Relaxed surfaces of MoAl8Zn4W3 (P21/m)

Miller indices refer to the conventional cell with roughly a = 4.9 Å, b = 5.3 Å, c = 18.1 Å, beta = 101.0°. A slab's termination, or an adsorbate's site, needn't be the most stable one. Unless it was free, the lattice is the bulk crystal's, which may come from another functional.

A (001) slab (16 Al, 2 Mo, 6 W and 8 Zn atoms), relaxed in RPBE:
32
Lattice="5.0164 0 0 0 5.3706 0 0 0 30.7426" pbc="T T F"
Al 0.634 4.028 7.291
Zn 3.138 0.063 7.371
Zn 3.138 2.622 7.371
Mo 0.646 1.343 7.571
Al 4.603 2.694 9.626
Al 4.603 5.362 9.626
Zn 2.166 1.343 9.691
W 2.052 4.028 9.757
Al 1.051 2.687 11.915
Zn 3.593 4.028 11.925
Al 1.051 5.369 11.915
W 3.555 1.343 12.035
Al 0.01 1.343 14.206
Al 2.51 2.687 14.21
Al 2.51 5.369 14.21
W 0.001 4.028 14.275
Al 3.938 0.002 16.533
W 1.431 1.343 16.468
Al 3.938 2.684 16.533
Al 1.422 4.028 16.537
W 2.893 4.028 18.707
Al 0.381 0.002 18.828
Zn 2.856 1.343 18.818
Al 0.381 2.683 18.828
W 4.396 1.343 20.986
Al 1.845 0.009 21.117
Al 1.845 2.677 21.117
Zn 4.282 4.028 21.051
Mo 0.785 4.028 23.172
Zn 3.311 2.748 23.371
Zn 3.311 5.308 23.371
Al 0.798 1.343 23.452

A (001) slab with H added as an adsorbate (32 Al, 1 H, 4 Mo, 12 W and 16 Zn atoms), relaxed in RPBE with the first 32 atoms held:
65
Lattice="5.0164 5.3706 0 -5.0164 5.3706 0 0 0 30.7426" pbc="T T F"
Al 0.634 4.028 6.041
Al 0.634 9.399 6.041
Zn -1.879 2.622 6.121
Zn -1.879 5.434 6.121
Zn 3.138 5.434 6.121
Zn -1.879 7.993 6.121
Mo 0.646 1.343 6.321
Mo 0.646 6.713 6.321
Al -0.413 2.694 8.376
Al -0.413 5.362 8.376
Al 4.603 5.362 8.376
Zn -2.85 6.713 8.441
Zn 2.166 6.713 8.441
Al -0.413 8.065 8.376
W -2.964 4.028 8.507
W 2.052 4.028 8.507
Al 1.051 2.687 10.665
Zn -1.424 4.028 10.675
Zn 3.593 4.028 10.675
Al -3.966 5.369 10.665
Al 1.051 5.369 10.665
Al 1.051 8.058 10.665
W -1.462 6.713 10.785
W 3.555 6.713 10.785
Al 0.01 1.343 12.956
Al -2.507 2.687 12.96
Al 2.51 2.687 12.96
W 0.001 4.028 13.025
Al -2.507 5.369 12.96
Al 2.51 5.369 12.96
Al 0.01 6.713 12.956
W 0.001 9.399 13.025
W -3.585 6.711 15.22
W 1.432 6.712 15.218
Al -1.076 2.682 15.282
Al -3.592 4.027 15.283
Al 1.424 4.026 15.287
Al -1.077 5.37 15.282
Al 3.94 5.371 15.284
Al -1.078 8.053 15.279
W -2.122 4.025 17.454
W 2.894 4.022 17.46
Al 0.382 2.679 17.581
Al -4.631 5.368 17.581
Al 0.386 5.366 17.576
Zn -2.159 6.708 17.568
Zn 2.864 6.711 17.572
Al 0.38 8.045 17.567
W -0.61 6.699 19.729
W -0.615 1.343 19.757
Zn -0.73 4.031 19.798
Al 1.832 8.048 19.846
Zn -0.722 9.394 19.787
Al 1.846 2.668 19.87
Al -3.152 5.37 19.864
Al 1.867 5.384 19.859
Mo 0.746 3.986 21.949
Mo 0.773 9.407 21.911
Zn -1.765 2.743 22.062
Zn 3.303 5.314 22.111
Zn -1.675 8.133 22.07
Al 0.84 1.327 22.192
Zn -1.721 5.298 22.203
Al 0.773 6.683 22.211
H 0.441 2.793 23.292

A (001) slab with H added as an adsorbate (32 Al, 1 H, 4 Mo, 12 W and 16 Zn atoms), relaxed in RPBE with the first 32 atoms held:
65
Lattice="5.0164 5.3706 0 -5.0164 5.3706 0 0 0 30.7426" pbc="T T F"
Al 0.634 4.028 6.041
Al 0.634 9.399 6.041
Zn -1.879 2.622 6.121
Zn -1.879 5.434 6.121
Zn 3.138 5.434 6.121
Zn -1.879 7.993 6.121
Mo 0.646 1.343 6.321
Mo 0.646 6.713 6.321
Al -0.413 2.694 8.376
Al -0.413 5.362 8.376
Al 4.603 5.362 8.376
Zn -2.85 6.713 8.441
Zn 2.166 6.713 8.441
Al -0.413 8.065 8.376
W -2.964 4.028 8.507
W 2.052 4.028 8.507
Al 1.051 2.687 10.665
Zn -1.424 4.028 10.675
Zn 3.593 4.028 10.675
Al -3.966 5.369 10.665
Al 1.051 5.369 10.665
Al 1.051 8.058 10.665
W -1.462 6.713 10.785
W 3.555 6.713 10.785
Al 0.01 1.343 12.956
Al -2.507 2.687 12.96
Al 2.51 2.687 12.96
W 0.001 4.028 13.025
Al -2.507 5.369 12.96
Al 2.51 5.369 12.96
Al 0.01 6.713 12.956
W 0.001 9.399 13.025
W -3.585 6.712 15.213
W 1.431 6.714 15.213
Al -1.078 2.683 15.285
Al -3.595 4.028 15.285
Al 1.42 4.028 15.292
Al -1.078 5.373 15.285
Al 3.937 5.372 15.284
Al -1.079 8.054 15.284
W -2.128 4.028 17.447
W 2.897 4.028 17.455
Al 0.383 2.688 17.587
Al -4.635 5.374 17.577
Al 0.383 5.368 17.587
Zn -2.162 6.713 17.567
Zn 2.855 6.714 17.567
Al 0.381 8.053 17.577
W -0.616 1.35 19.727
W -0.616 6.706 19.727
Zn -0.774 4.028 19.802
Zn -0.724 9.399 19.798
Al 1.855 2.666 19.88
Al -3.183 5.382 19.871
Al 1.855 5.39 19.88
Al 1.834 8.044 19.871
Mo 0.776 9.399 21.937
Mo 0.746 4.028 21.964
Zn -1.729 2.736 22.144
Zn -1.729 5.32 22.144
Zn 3.318 5.304 22.127
Zn -1.699 8.122 22.127
Al 0.784 1.363 22.245
Al 0.784 6.693 22.245
H 1.028 4.028 23.68
